Relaxed structures: Im-3m Fe(110) on P-4m2 AlGaAs2(100) [zincblende (110)]

4 cells of Fe(110) on 1 of AlGaAs2(100), with [1-10] along [010]; the film is strained by −0.7% and −1.0% in the plane and +0.9% along its normal. The learned potential PET-MAD placed the film on the substrate, for up to three pairs of terminations. DFT then relaxed up to 6 Å on each side of the interface, with the rest of the substrate held and the rest of the film rigid, and the same atoms of each slab alone.

The interface (Al6As12Fe24Ga6), relaxed in r2SCAN+rVV10:
48
Lattice="3.9959 0 0 0 5.6719 0 0 0 48" pbc="T T F"
As 1.995 4.082 6.739
Ga 3.993 5.254 7.431
Al 1.998 2.846 8.871
As 3.994 1.431 8.988
As 2.001 4.216 10.943
Ga 0.004 5.653 10.986
As 0 1.421 12.965
Al 1.998 2.836 12.965
Ga 0 0 14.963
As 1.998 4.251 14.963
As 0 1.421 16.961
Al 1.998 2.836 16.961
Ga 0 0 18.959
As 1.998 4.251 18.959
As 0 1.421 20.956
Al 1.998 2.836 20.956
Ga 0 0 22.954
As 1.998 4.251 22.954
As 3.993 1.422 24.96
Al 1.995 2.835 24.959
As 1.996 4.252 26.957
Ga 3.994 5.661 26.95
As 3.991 1.311 29.046
Al 1.993 3.025 29.06
Fe 1.99 1.318 30.985
Fe 3.99 2.881 31.003
Fe 3.992 5.574 31.025
Fe 1.986 4.245 31.171
Fe 3.987 1.399 33.065
Fe 1.99 2.795 33.097
Fe 3.986 4.23 33.096
Fe 1.991 5.665 33.097
Fe 1.99 1.399 35.126
Fe 3.988 2.813 35.127
Fe 1.989 4.233 35.126
Fe 3.988 5.652 35.127
Fe 3.987 1.397 37.166
Fe 1.99 2.815 37.166
Fe 3.987 4.233 37.166
Fe 1.99 5.651 37.166
Fe 1.99 1.397 39.203
Fe 3.987 2.815 39.203
Fe 1.99 4.233 39.203
Fe 3.987 5.651 39.203
Fe 3.987 1.397 41.241
Fe 1.99 2.815 41.241
Fe 3.987 4.233 41.241
Fe 1.99 5.651 41.241

The strained slab of Im-3m Fe(110) alone (Fe24), relaxed in r2SCAN+rVV10:
24
Lattice="3.9959 0 0 0 5.6719 0 0 0 24" pbc="T T F"
Fe 1.99 1.398 6.916
Fe 3.988 2.816 6.916
Fe 1.99 4.234 6.916
Fe 3.988 5.652 6.916
Fe 3.988 1.398 8.935
Fe 1.99 2.816 8.935
Fe 3.988 4.234 8.935
Fe 1.99 5.652 8.935
Fe 1.99 1.398 10.975
Fe 3.988 2.816 10.975
Fe 1.99 4.234 10.975
Fe 3.988 5.652 10.975
Fe 3.988 1.398 13.019
Fe 1.99 2.816 13.019
Fe 3.988 4.234 13.019
Fe 1.99 5.652 13.019
Fe 1.99 1.398 15.056
Fe 3.988 2.816 15.056
Fe 1.99 4.234 15.056
Fe 3.988 5.652 15.056
Fe 3.988 1.398 17.094
Fe 1.99 2.816 17.094
Fe 3.988 4.234 17.094
Fe 1.99 5.652 17.094

The interface (Al6As12Fe24Ga6), relaxed in r2SCAN+rVV10:
48
Lattice="3.9959 0 0 0 5.6719 0 0 0 48" pbc="T T F"
As 3.987 1.241 6.748
Al 1.989 2.427 7.405
Ga 0 0.022 8.895
As 1.997 4.26 8.987
As 3.993 1.405 10.962
Al 1.996 2.828 10.987
Ga 0 0 12.972
As 1.998 4.251 12.972
As 0 1.421 14.97
Al 1.998 2.836 14.97
Ga 0 0 16.968
As 1.998 4.251 16.968
As 0 1.421 18.966
Al 1.998 2.836 18.966
Ga 0 0 20.964
As 1.998 4.251 20.964
As 0 1.421 22.962
Al 1.998 2.836 22.962
As 2 4.246 24.979
Ga 0.002 5.662 24.958
As 0.005 1.424 26.946
Al 2.003 2.832 26.986
Ga 0.006 0.229 29.051
As 2.004 4.143 29.063
Fe 2.006 0.093 30.994
Fe 0.009 4.22 30.974
Fe 0.01 1.473 31.133
Fe 2.006 2.801 31.053
Fe 0.009 0.015 33.081
Fe 2.007 1.441 33.09
Fe 0.009 2.875 33.089
Fe 2.007 4.286 33.066
Fe 2.007 0.026 35.118
Fe 0.009 1.443 35.119
Fe 2.007 2.864 35.119
Fe 0.009 4.282 35.117
Fe 0.009 0.027 37.157
Fe 2.007 1.445 37.157
Fe 0.009 2.862 37.157
Fe 2.007 4.28 37.157
Fe 2.007 0.027 39.194
Fe 0.009 1.445 39.194
Fe 2.007 2.862 39.194
Fe 0.009 4.28 39.194
Fe 0.009 0.027 41.232
Fe 2.007 1.445 41.232
Fe 0.009 2.862 41.232
Fe 2.007 4.28 41.232
